Relaxed structures from a DFT study of F on C's site in SiC (P63mc)

They can include metastable forms and reference structures, such as a clean host or a free molecule. Learned potentials proposed many of the starting structures, and made any amorphous part.

A periodic cell (C79FSi80, charge +1), relaxed in HSE06:
160
Lattice="-6.1558 10.6622 0 7.6948 -2.6655 -10.0772 -12.3116 -5.3311 0" pbc="T T T"
Si 0.007 -5.333 -10.074
Si -4.612 -2.67 -10.066
Si -1.515 -2.68 -10.051
Si -3.058 -0.011 -10.066
Si 0.027 -0.014 -10.051
Si -1.53 2.662 -10.062
C -6.167 -5.316 -8.214
C -3.069 -5.324 -8.209
C -7.699 -2.658 -8.195
C -4.618 -2.665 -8.182
C -1.531 -2.671 -8.171
C 1.538 -2.668 -8.19
C 4.602 -2.661 -8.213
C -9.237 0.005 -8.189
C -6.152 0.003 -8.197
C -3.083 0.003 -8.183
C 0.008 -0.006 -8.172
C 3.076 0.002 -8.193
C -10.782 2.672 -8.194
C -7.697 2.665 -8.188
C -4.617 2.658 -8.195
C -1.538 2.666 -8.178
C 1.537 2.667 -8.19
C -6.154 5.327 -8.187
C -3.076 5.326 -8.191
C -0.003 5.319 -8.211
Si -4.621 -6.182 -7.62
Si -3.076 -3.556 -7.554
Si 0.004 -3.559 -7.551
Si -6.162 -3.543 -7.567
Si -7.695 -0.884 -7.563
Si -4.616 -0.889 -7.554
Si -1.537 -0.891 -7.552
Si 1.543 -0.893 -7.553
Si 4.612 -0.884 -7.578
Si -9.234 1.778 -7.577
Si -6.155 1.776 -7.559
Si -3.076 1.777 -7.552
Si 0.002 1.776 -7.553
Si 3.076 1.78 -7.563
Si -7.694 4.443 -7.561
Si -4.614 4.439 -7.56
Si -1.537 4.442 -7.554
Si 1.536 4.443 -7.563
Si -3.086 7.104 -7.569
Si -0.034 7.093 -7.621
C -7.706 -6.212 -5.678
C -3.083 -3.571 -5.656
C -9.238 -3.546 -5.667
C -6.166 -3.537 -5.674
C -10.773 -0.879 -5.665
C -7.699 -0.872 -5.668
C -4.614 -0.892 -5.662
C -1.542 -0.895 -5.66
C 1.536 -0.89 -5.661
C -12.361 1.77 -5.737
C -6.161 1.774 -5.664
C -3.075 1.779 -5.66
C 0.001 1.779 -5.66
C -7.698 4.436 -5.664
C -4.614 4.439 -5.665
C -10.79 4.491 -5.735
C -1.528 4.454 -5.655
C -6.16 7.1 -5.66
C -3.095 7.107 -5.674
C -9.266 1.799 -5.638
Si -10.846 2.709 -5.364
Si -6.182 -5.303 -5.07
Si -1.577 8.006 -5.071
Si -7.703 -2.652 -5.045
Si -4.617 -2.67 -5.041
Si -1.545 -2.677 -5.039
Si -12.298 0.017 -5.04
Si -9.239 0 -5.032
Si -6.15 -0.003 -5.039
Si -3.075 -0.001 -5.039
Si -0.004 -0.001 -5.041
Si 3.066 0.009 -5.045
Si -7.69 2.67 -5.029
Si -4.613 2.664 -5.039
Si -1.534 2.673 -5.038
Si 1.536 2.671 -5.041
Si -9.238 5.309 -5.04
Si -6.154 5.325 -5.04
Si -3.076 5.332 -5.041
Si -4.63 7.995 -5.043
F -11.371 3.006 -3.679
C -9.25 -5.32 -3.153
C -10.768 -2.65 -3.152
C -7.693 -2.655 -3.157
C -4.61 -2.691 -3.153
C -6.123 -0.02 -3.153
C -3.065 -0.002 -3.152
C -0.006 -0.005 -3.153
C -13.919 2.68 -3.166
C -4.594 2.663 -3.153
C -1.516 2.693 -3.151
C -6.155 5.315 -3.152
C -3.065 5.342 -3.152
C -12.35 5.377 -3.165
C -7.713 7.962 -3.152
C -4.644 7.992 -3.155
C -9.181 -0.021 -3.149
C -12.241 0.1 -3.144
C -7.638 2.63 -3.146
C -9.276 5.217 -3.144
Si -10.788 -4.433 -2.524
Si -7.727 -4.406 -2.52
Si -9.222 -1.78 -2.517
Si -6.141 -1.791 -2.519
Si -3.078 -1.787 -2.525
Si -12.284 -1.73 -2.523
Si -13.838 0.905 -2.516
Si -7.646 0.86 -2.515
Si -4.599 0.885 -2.524
Si -1.531 0.901 -2.526
Si -6.127 3.544 -2.514
Si -15.449 3.566 -2.521
Si -3.064 3.562 -2.526
Si -12.543 3.685 -2.509
Si -10.772 6.193 -2.515
Si -7.715 6.169 -2.523
Si -4.62 6.217 -2.521
Si -6.179 8.874 -2.524
Si -10.617 0.914 -2.422
Si -9.169 3.405 -2.422
C -12.298 3.544 -0.671
C -10.774 -4.439 -0.629
C -12.305 -1.767 -0.632
C -9.221 -1.779 -0.626
C -6.149 -1.785 -0.625
C -13.843 0.89 -0.625
C -10.751 0.869 -0.564
C -7.683 0.881 -0.619
C -4.615 0.889 -0.632
C -1.539 0.894 -0.632
C -9.205 3.544 -0.563
C -6.147 3.549 -0.622
C -15.394 3.556 -0.628
C -3.077 3.561 -0.634
C -13.851 6.217 -0.626
C -10.766 6.208 -0.624
C -7.697 6.206 -0.632
C -4.618 6.221 -0.626
C -9.233 8.881 -0.632
C -6.161 8.883 -0.63
Si -10.764 -2.658 -0.015
Si -6.146 -0.007 -0.001
Si -3.081 0.001 -0.021
Si -0.003 0.001 -0.017
Si -13.857 2.657 -0.005
Si -4.61 2.665 -0.005
Si -1.54 2.675 -0.022
Si -15.394 5.333 -0.003
Si -12.305 5.338 -0.003
Si -6.155 5.326 -0.003
Si -3.079 5.333 -0.006
Si -10.767 7.991 -0.003
Si -7.698 7.985 -0.019
Si -4.624 7.996 -0.004

A periodic cell (C79FSi80, charge -1), relaxed in HSE06:
160
Lattice="-6.1558 10.6622 0 7.6948 -2.6655 -10.0772 -12.3116 -5.3311 0" pbc="T T T"
Si 0.003 -5.326 -10.07
Si -4.615 -2.661 -10.069
Si -1.524 -2.674 -10.053
Si -3.072 -0.002 -10.054
Si 0.017 -0.011 -10.052
Si -1.537 2.661 -10.065
Si -6.171 0.003 -10.049
Si -4.624 2.675 -10.047
C -6.166 -5.315 -8.227
C -3.063 -5.322 -8.222
C -7.699 -2.659 -8.202
C -4.618 -2.665 -8.181
C -1.531 -2.669 -8.168
C 1.537 -2.668 -8.197
C 4.602 -2.661 -8.227
C -9.242 -0.004 -8.187
C -6.161 -0.004 -8.166
C -3.081 0.002 -8.163
C 0.007 -0.007 -8.171
C 3.077 0.001 -8.198
C -10.777 2.669 -8.219
C -7.695 2.667 -8.191
C -4.615 2.67 -8.164
C -1.539 2.668 -8.174
C 1.536 2.665 -8.194
C -6.152 5.337 -8.176
C -3.076 5.327 -8.192
C -0.004 5.313 -8.224
Si -4.616 -6.185 -7.639
Si -3.077 -3.558 -7.554
Si -6.163 -3.544 -7.567
Si 1.543 -0.895 -7.555
Si 4.618 -0.886 -7.577
Si -9.23 1.774 -7.586
Si 0.002 1.775 -7.552
Si 3.079 1.781 -7.565
Si -7.693 4.444 -7.562
Si -1.536 4.444 -7.554
Si 1.534 4.442 -7.562
Si -3.085 7.106 -7.571
Si -0.029 7.091 -7.64
Si 0.006 -3.554 -7.543
Si -7.702 -0.89 -7.549
Si -4.617 -0.891 -7.543
Si -1.539 -0.891 -7.544
Si -6.158 1.777 -7.549
Si -3.076 1.778 -7.541
Si -4.614 4.447 -7.546
C -12.353 1.761 -5.782
C -10.777 4.486 -5.779
C -7.697 -6.216 -5.684
C -3.08 -3.576 -5.654
C -9.234 -3.545 -5.678
C -6.165 -3.541 -5.681
C -10.774 -0.883 -5.667
C -7.701 -0.884 -5.658
C -4.613 -0.896 -5.653
C -1.539 -0.898 -5.654
C 1.536 -0.895 -5.671
C -9.255 1.79 -5.668
C -6.159 1.772 -5.655
C -3.071 1.78 -5.65
C 0.002 1.777 -5.66
C -7.693 4.435 -5.665
C -4.61 4.444 -5.655
C -1.524 4.456 -5.653
C -6.154 7.105 -5.654
C -3.091 7.108 -5.684
Si -10.841 2.705 -5.372
Si -6.155 -5.316 -5.069
Si 3.064 0.01 -5.051
Si -1.552 7.991 -5.072
Si -10.769 -2.661 -5.039
Si -7.7 -2.668 -5.024
Si -4.62 -2.681 -5.034
Si -1.543 -2.681 -5.033
Si -12.292 0.032 -5.039
Si -9.239 0.002 -5.031
Si -6.154 -0.01 -5.033
Si -3.074 -0.003 -5.034
Si 0.003 -0.005 -5.038
Si -7.697 2.666 -5.03
Si -4.614 2.666 -5.034
Si -1.529 2.678 -5.034
Si -9.246 5.296 -5.039
Si -6.153 5.328 -5.035
Si -3.069 5.342 -5.034
Si -4.615 7.999 -5.024
F -11.196 2.9 -3.799
C -9.294 -5.294 -3.196
C -10.771 -2.641 -3.153
C -0.017 -0.006 -3.153
C -13.904 2.622 -3.219
C -4.598 2.66 -3.15
C -12.29 5.394 -3.217
C -7.698 -2.682 -3.142
C -4.604 -2.69 -3.148
C -9.19 -0.013 -3.149
C -6.126 -0.028 -3.148
C -3.066 0 -3.15
C -12.22 0.11 -3.141
C -7.648 2.63 -3.146
C -1.512 2.7 -3.149
C -9.268 5.193 -3.141
C -6.149 5.316 -3.149
C -3.062 5.337 -3.148
C -7.713 7.957 -3.149
C -4.621 8.008 -3.143
Si -7.717 -4.522 -2.502
Si -10.791 -4.428 -2.546
Si -9.212 -1.783 -2.525
Si -6.154 -1.812 -2.523
Si -3.079 -1.79 -2.528
Si -12.273 -1.709 -2.528
Si -13.821 0.915 -2.534
Si -7.652 0.859 -2.523
Si -4.605 0.881 -2.527
Si -1.531 0.903 -2.53
Si -6.138 3.544 -2.519
Si -15.343 3.616 -2.505
Si -3.067 3.566 -2.529
Si -10.769 6.175 -2.532
Si -7.72 6.154 -2.529
Si -4.61 6.236 -2.525
Si -6.163 8.866 -2.53
Si -10.6 0.986 -2.416
Si -9.225 3.354 -2.414
Si -12.906 3.896 -2.317
C -10.774 -4.436 -0.644
C -12.305 -1.761 -0.636
C -9.223 -1.77 -0.629
C -6.15 -1.784 -0.624
C -13.843 0.899 -0.627
C -10.756 0.876 -0.554
C -7.687 0.883 -0.622
C -4.618 0.89 -0.636
C -1.54 0.896 -0.639
C -15.41 3.549 -0.607
C -9.21 3.546 -0.551
C -6.151 3.547 -0.624
C -12.312 3.554 -0.584
C -3.079 3.562 -0.638
C -13.851 6.237 -0.603
C -10.772 6.204 -0.625
C -7.7 6.202 -0.636
C -4.621 6.219 -0.628
C -9.236 8.88 -0.635
C -6.165 8.881 -0.635
Si -10.761 -2.657 -0.027
Si -6.15 -0.008 -0.006
Si -3.083 0.001 -0.028
Si 0.002 0.001 -0.033
Si -4.612 2.666 -0.009
Si -1.54 2.679 -0.031
Si -15.387 5.332 -0.011
Si -6.156 5.326 -0.008
Si -3.075 5.341 -0.014
Si -10.771 7.984 -0.008
Si -7.699 7.981 -0.029
Si -4.628 7.994 -0.003

A periodic cell (C79FSi80, net moment 1 μB), relaxed in HSE06:
160
Lattice="-6.1558 10.6622 0 7.6948 -2.6655 -10.0772 -12.3116 -5.3311 0" pbc="T T T"
Si 0.036 -5.344 -10.074
Si 1.524 -2.608 -10.075
Si -0.002 -0.007 -10.074
Si 1.473 2.672 -10.073
Si -0.026 5.331 -10.072
Si -3.07 5.627 -10.054
Si -4.472 2.512 -10
Si -1.688 2.524 -9.999
C -6.155 -5.326 -8.195
C -3.071 -5.335 -8.196
C -7.706 -2.663 -8.198
C -4.618 -2.667 -8.195
C -1.531 -2.669 -8.198
C 1.54 -2.653 -8.186
C 4.62 -2.65 -8.191
C -9.237 0 -8.19
C -6.162 -0.006 -8.192
C -3.074 -0.008 -8.19
C 0 0 -8.183
C 3.074 0.01 -8.19
C -10.769 2.663 -8.201
C -7.684 2.662 -8.192
C 1.525 2.669 -8.185
C -6.145 5.331 -8.19
C -3.076 5.332 -8.22
C -0.007 5.334 -8.188
C -4.616 2.641 -8.135
C -1.543 2.645 -8.134
Si -4.614 -6.223 -7.572
Si -3.072 -3.555 -7.571
Si 0.003 -3.553 -7.557
Si -6.164 -3.549 -7.57
Si -7.699 -0.891 -7.559
Si -4.619 -0.887 -7.567
Si -1.537 -0.895 -7.555
Si 4.615 -0.876 -7.558
Si -9.23 1.777 -7.565
Si 3.071 1.784 -7.558
Si -7.687 4.439 -7.564
Si -4.62 4.432 -7.561
Si -1.536 4.436 -7.561
Si 1.534 4.445 -7.557
Si -3.075 7.129 -7.553
Si 0.002 7.113 -7.562
Si 1.54 -0.879 -7.548
Si -6.161 1.768 -7.545
Si -3.079 1.76 -7.516
Si 0.002 1.772 -7.538
C -7.696 -6.218 -5.673
C -9.234 -3.551 -5.661
C -6.168 -3.545 -5.684
C -3.065 -3.545 -5.685
C -10.775 -0.888 -5.662
C -7.695 -0.889 -5.663
C -4.617 -0.871 -5.685
C -1.536 -0.887 -5.658
C 1.544 -0.884 -5.654
C -12.313 1.776 -5.669
C -9.232 1.775 -5.669
C -6.163 1.777 -5.656
C -10.772 4.425 -5.686
C -7.691 4.442 -5.677
C -4.616 4.447 -5.666
C -1.546 4.445 -5.667
C -6.154 7.111 -5.662
C -3.077 7.108 -5.667
C -3.078 1.774 -5.638
C 0.005 1.775 -5.647
Si -6.141 -5.327 -5.063
Si -4.616 -2.657 -5.085
Si -9.245 5.335 -5.066
Si -9.224 -5.326 -5.033
Si -10.77 -2.665 -5.034
Si -7.693 -2.665 -5.042
Si -1.539 -2.665 -5.041
Si -9.232 0 -5.042
Si -6.155 0.004 -5.045
Si -3.079 0.001 -5.037
Si 0.003 0 -5.03
Si -13.848 2.67 -5.045
Si -10.772 2.66 -5.05
Si -7.698 2.67 -5.043
Si -4.622 2.667 -5.037
Si -1.538 2.667 -5.035
Si -6.163 5.334 -5.039
Si -3.082 5.332 -5.038
Si -0.003 5.332 -5.043
Si -4.617 8 -5.038
C -4.614 -2.586 -3.202
C -12.315 -0.001 -3.154
C -9.23 -0.005 -3.151
C -6.156 0.018 -3.157
C -3.074 0.022 -3.151
C -13.852 2.659 -3.157
C -10.773 2.657 -3.158
C -7.699 2.669 -3.156
C -12.34 5.298 -3.159
C -9.204 5.303 -3.161
C -3.087 5.335 -3.151
C -4.617 8 -3.15
C -9.218 -5.327 -3.14
C -10.766 -2.666 -3.146
C -7.68 -2.669 -3.145
C 0.005 0.001 -3.142
C -4.624 2.679 -3.149
C -1.537 2.677 -3.149
C -6.171 5.341 -3.144
Si -10.773 6.244 -3.064
C -7.704 7.998 -3.144
Si -10.759 -4.445 -2.517
Si -7.668 -4.448 -2.499
Si -12.306 -1.776 -2.52
Si -9.223 -1.783 -2.519
Si -6.155 -1.747 -2.532
Si -3.074 -1.743 -2.529
Si -13.857 0.884 -2.523
Si -10.772 0.878 -2.524
Si -7.696 0.897 -2.527
Si -4.618 0.905 -2.523
Si -1.53 0.903 -2.523
Si -12.311 3.531 -2.517
Si -9.238 3.539 -2.518
Si -15.385 3.553 -2.52
Si -6.167 3.563 -2.519
Si -3.082 3.56 -2.521
Si -7.72 6.22 -2.499
Si -4.63 6.223 -2.519
Si -6.159 8.884 -2.518
F -10.742 6.934 -0.897
C -10.733 -4.454 -0.624
C -12.3 -1.782 -0.628
C -9.209 -1.802 -0.625
C -6.176 -1.696 -0.628
C -3.046 -1.68 -0.626
C -10.771 0.845 -0.63
C -13.869 0.865 -0.628
C -7.702 0.899 -0.631
C -4.615 0.918 -0.624
C -1.509 0.919 -0.63
C -15.385 3.546 -0.627
C -12.317 3.462 -0.63
C -9.239 3.479 -0.631
C -6.174 3.565 -0.623
C -3.082 3.558 -0.627
C -13.718 6.192 -0.603
C -7.828 6.204 -0.602
C -4.658 6.22 -0.625
C -6.168 8.874 -0.625
Si -10.758 -2.675 -0.005
Si -13.842 -2.649 -0.005
Si -12.318 -0.014 -0.005
Si -9.223 -0.02 -0.007
Si -3.048 0.072 0
Si -13.865 2.635 -0.002
Si -10.772 2.605 -0.004
Si -4.625 2.689 -0.001
Si -18.449 5.328 -0.008
Si -15.328 5.322 0
Si -3.105 5.329 -0.006
Si -4.624 7.997 -0.002
